Relaxed structures from a DFT study of F on O's site in amorphous In-Ga-Zn oxide (In:Ga:Zn = 4:1:1)

They can include metastable forms and reference structures, such as a clean host or a free molecule. Learned potentials proposed many of the starting structures, and made any amorphous part.

A periodic cell (FGa12In48O101Zn12, charge +1), relaxed in r2SCAN:
174
Lattice="13.239 0 0 0 13.239 0 0 0 13.239" pbc="T T T"
O 6.924 5.483 0.227
O 10.553 10.962 0.385
O 11.076 5.076 0.469
O 8.905 7.467 0.468
O 5.817 8.135 0.629
O 1.682 1.966 0.694
O 3.426 10.017 0.699
O 3.911 13.204 0.74
In 0.708 3.91 0.817
O 6.84 11.616 0.845
O 11.758 8.35 0.941
In 3.696 7.912 1.03
Zn 8.624 1.982 1.057
In 5.233 4.496 1.092
O 0.419 6.035 1.117
Ga 11.853 6.567 1.086
O 8.954 0.032 1.18
In 4.782 11.403 1.229
In 13.034 0.908 1.405
In 0.166 9.534 1.51
O 6.889 2.662 1.771
O 3.61 5.84 1.811
In 7.333 7.046 1.831
O 4.318 2.81 2.111
O 8.922 5.25 2.131
In 2.876 1.015 2.216
O 12.56 2.836 2.19
O 1.589 8.315 2.318
In 10.702 11.633 2.315
Ga 7.752 12.332 2.287
O 1.209 12.973 2.41
In 10.776 4.186 2.462
O 11.62 0.133 2.745
O 9.432 2.555 2.85
O 6.153 5.483 2.877
Ga 5.792 1.749 2.962
O 11.656 6.105 2.976
O 12.438 10.652 2.963
O 1.239 4.457 3.142
O 4.162 8.253 3.084
O 8.908 11.153 3.1
Zn 3.041 3.756 3.211
In 0.865 6.493 3.219
O 4.946 11.014 3.231
In 7.723 4.058 3.327
O 7.356 8.484 3.384
O 6.905 0.069 3.613
O 4.441 0.568 3.621
In 4.386 6.255 3.858
In 10.798 1.527 4.103
O 2.225 2.067 4.061
In 2.494 8.967 4.19
In 0.252 12.428 4.162
In 0.201 3.031 4.292
In 5.574 9.204 4.295
Ga 11.227 7.143 4.43
O 6.621 2.522 4.531
O 12.987 7.753 4.507
Ga 5.542 12.182 4.505
O 11.283 3.643 4.578
O 10.434 8.821 4.625
In 8.509 9.73 4.583
O 3.952 4.395 4.77
O 2.367 6.867 4.806
O 1.231 10.457 4.829
O 12.738 1.151 4.943
In 12.449 9.716 4.992
Ga 3.295 0.823 5.132
O 8.246 5.129 5.056
O 6.694 10.801 5.248
O 9.655 0.281 5.264
O 5.389 7.305 5.396
In 7.844 1.147 5.63
O 3.829 9.707 5.65
O 12.131 11.666 5.649
O 1.812 13.02 5.584
Zn 5.372 3.444 5.656
O 4.382 12.605 5.921
O 10.745 6.57 6.132
Zn 2.78 3.545 6.236
In 9.908 4.583 6.17
Zn 2.623 11.211 6.233
In 6.991 6.242 6.337
O 4.07 2.033 6.369
O 0.87 3.09 6.413
O 9.159 10.555 6.493
Ga 2.136 6.489 6.634
O 7.929 8.112 6.597
In 10.451 12.195 6.721
In 0.564 0.93 6.844
O 8.799 2.699 6.793
O 0.405 5.859 6.91
Zn 4.527 8.382 7.011
In 9.904 8.572 7.019
O 12.07 8.957 7.033
O 6.047 4.385 7.131
O 6.96 13.154 7.064
Zn 7.221 11.056 7.183
O 3.011 5.051 7.342
Zn 12.295 7.049 7.377
O 11.394 3.876 7.53
In 4.984 0.575 7.637
Ga 13.206 4.215 7.627
O 2.667 7.924 7.637
O 12.015 0.699 7.826
O 1.494 11.35 7.912
O 8.676 5.332 7.956
O 5.692 6.925 8.037
O 5.765 9.732 8.017
In 10.412 2.145 8.108
O 9.58 0.149 8.326
O 2.056 1.038 8.306
In 13.08 10.252 8.357
In 7.493 3.585 8.474
In 4.611 5.208 8.627
O 11.135 11.067 8.604
In 7.084 8.252 8.77
O 6.238 1.766 8.937
O 9.161 8.435 9.081
O 4.352 12.521 9.095
O 11.539 6.935 9.174
O 7.696 11.275 9.189
In 7.742 0.241 9.313
O 0.493 3.933 9.346
Zn 1.915 2.584 9.48
In 2.247 12.539 9.473
O 8.922 2.466 9.645
In 9.735 6 9.613
In 11.289 12.981 9.579
In 2.5 8.012 9.729
O 0.488 8.79 9.749
In 5.117 10.702 9.712
O 3.517 3.558 9.933
O 6.163 4.432 9.962
In 9.485 10.329 9.992
O 3.466 6.266 10.138
O 3.253 9.85 10.177
F 13.116 11.943 10.259
Zn 5.238 2.691 10.47
Ga 12.262 7.978 10.532
O 11.36 1.618 10.568
O 10.786 4.423 10.573
O 6.333 7.994 10.771
O 1.329 1.41 10.958
Ga 9.972 2.864 11.146
In 12.783 4.683 11.064
O 10.31 12.018 11.145
O 8.48 5.913 11.212
O 11.177 9.324 11.236
Ga 3.173 4.831 11.276
O 7.567 0.096 11.403
In 6.36 5.953 11.48
O 2.47 12.194 11.481
O 4.679 1.314 11.632
Ga 12.89 1.559 11.655
O 12.739 6.69 11.732
O 5.477 11.034 11.741
Zn 5.717 13.001 11.829
O 8.474 10.066 11.986
In 2.477 10.215 12.125
O 1.574 4.827 12.169
In 12.095 11.358 12.18
O 4.658 4.811 12.325
In 2.81 0.823 12.359
O 2.537 8.012 12.379
In 6.561 9.322 12.387
O 12.676 3.149 12.516
In 8.699 12.123 12.646
Zn 1.214 6.751 12.696
O 12.545 0.127 12.798
O 9.194 3.052 12.776
O 0.485 10.359 12.914
In 9.035 5.245 13.149
In 10.046 8.971 13.052

A periodic cell (FGa12In48O101Zn12, charge +1), relaxed in HSE06:
174
Lattice="13.239 0 0 0 13.239 0 0 0 13.239" pbc="T T T"
O 6.938 5.486 0.233
O 10.569 10.952 0.379
O 11.073 5.067 0.492
O 8.945 7.456 0.489
O 5.849 8.165 0.626
O 1.673 1.97 0.705
O 3.485 10.033 0.669
In 0.696 3.903 0.817
O 6.77 11.757 0.81
O 3.841 13.2 0.763
O 11.767 8.332 0.916
In 3.732 7.936 1.039
Zn 8.634 1.992 1.056
In 5.229 4.538 1.098
O 0.401 6.018 1.138
Ga 11.837 6.556 1.12
O 8.97 0.032 1.15
In 4.756 11.443 1.272
In 13.043 0.91 1.436
In 0.143 9.521 1.512
O 6.899 2.661 1.792
O 3.638 5.872 1.825
In 7.348 7.067 1.818
O 4.324 2.85 2.11
O 8.927 5.237 2.141
In 2.863 1.055 2.224
O 12.569 2.841 2.198
In 10.702 11.647 2.296
Ga 7.74 12.377 2.253
O 1.563 8.337 2.354
In 10.774 4.181 2.478
O 1.208 13.007 2.46
O 11.607 0.139 2.74
O 9.444 2.555 2.853
O 6.169 5.513 2.868
Ga 5.782 1.775 2.97
O 11.629 6.105 2.989
O 12.421 10.652 2.95
O 8.893 11.172 3.04
O 4.153 8.271 3.095
Zn 3.043 3.777 3.229
O 1.236 4.475 3.172
In 0.863 6.505 3.226
O 4.978 11.021 3.241
In 7.715 4.071 3.325
O 7.359 8.496 3.381
O 6.91 0.072 3.62
O 4.438 0.592 3.599
In 4.4 6.27 3.855
In 10.805 1.528 4.099
O 2.235 2.087 4.08
In 2.487 8.964 4.21
In 0.26 12.425 4.186
In 0.197 3.041 4.288
In 5.578 9.205 4.292
Ga 11.209 7.149 4.432
O 6.622 2.53 4.535
O 12.967 7.75 4.508
In 8.522 9.767 4.53
Ga 5.575 12.179 4.514
O 11.281 3.634 4.578
O 10.419 8.824 4.598
O 3.974 4.417 4.774
O 2.361 6.87 4.807
O 1.214 10.45 4.836
O 12.746 1.16 4.93
In 12.429 9.715 4.972
Ga 3.302 0.819 5.126
O 8.223 5.113 5.073
O 6.706 10.781 5.247
O 9.667 0.303 5.273
O 5.4 7.311 5.389
In 7.854 1.159 5.614
O 3.828 9.712 5.644
O 12.112 11.662 5.628
O 1.811 13.034 5.607
Zn 5.373 3.443 5.672
O 4.395 12.615 5.893
O 10.717 6.573 6.123
Zn 2.783 3.539 6.229
In 9.891 4.587 6.173
Zn 2.606 11.209 6.241
In 6.976 6.234 6.348
O 4.072 2.019 6.377
O 0.86 3.113 6.402
O 9.171 10.549 6.447
Ga 2.138 6.472 6.629
O 7.915 8.076 6.649
In 10.445 12.192 6.711
In 0.548 0.969 6.831
O 8.791 2.699 6.786
O 0.407 5.877 6.955
Zn 4.541 8.384 7.003
In 9.873 8.579 7.019
O 12.034 8.963 7.012
O 6.966 13.159 7.021
O 6.047 4.383 7.151
Zn 7.245 11.044 7.184
O 3.023 5.044 7.338
Zn 12.264 7.053 7.365
O 11.388 3.878 7.514
In 5.013 0.554 7.611
Ga 13.197 4.221 7.628
O 2.676 7.915 7.609
O 12.014 0.731 7.826
O 1.486 11.313 7.936
O 8.682 5.297 7.976
O 5.681 6.918 8.044
In 10.403 2.149 8.078
O 5.772 9.732 8.055
O 9.593 0.161 8.308
O 1.979 1.053 8.327
In 13.057 10.242 8.331
In 7.487 3.57 8.479
In 4.604 5.21 8.643
O 11.148 11.09 8.589
In 7.079 8.238 8.78
O 6.253 1.729 8.934
O 4.283 12.499 9.009
O 9.143 8.489 9.07
O 7.769 11.307 9.148
O 11.486 6.945 9.16
In 7.767 0.229 9.303
O 0.484 3.931 9.343
Zn 1.902 2.589 9.516
In 2.2 12.563 9.459
O 8.946 2.473 9.629
In 9.752 5.929 9.62
In 11.288 12.993 9.565
In 2.455 7.992 9.669
O 0.457 8.764 9.697
In 5.017 10.706 9.687
O 3.518 3.55 9.966
O 6.154 4.41 9.961
In 9.495 10.338 9.992
O 3.4 6.257 10.12
O 3.242 9.767 10.221
F 13.104 11.974 10.275
Zn 5.225 2.645 10.464
Ga 12.242 7.96 10.513
O 11.363 1.58 10.614
O 10.823 4.389 10.565
O 6.377 7.931 10.778
O 1.337 1.397 10.997
Ga 9.988 2.848 11.143
In 12.806 4.665 11.067
O 10.34 12.002 11.138
O 8.514 5.866 11.223
O 11.175 9.304 11.237
Ga 3.182 4.839 11.292
O 7.621 0.094 11.386
O 2.484 12.159 11.443
In 6.403 5.91 11.48
O 4.695 1.256 11.639
Ga 12.895 1.541 11.689
O 12.778 6.67 11.677
O 5.525 11.017 11.66
Zn 5.792 12.977 11.875
O 8.472 10.073 12.008
In 2.466 10.191 12.141
O 1.589 4.812 12.193
In 12.107 11.368 12.19
O 4.67 4.851 12.332
In 6.548 9.31 12.336
In 2.821 0.778 12.353
O 12.689 3.148 12.514
O 2.524 8.012 12.483
In 8.736 12.126 12.627
Zn 1.207 6.733 12.714
O 12.563 0.12 12.839
O 9.199 3.053 12.764
O 0.485 10.368 12.934
In 10.05 8.967 13.043
In 9.043 5.231 13.17
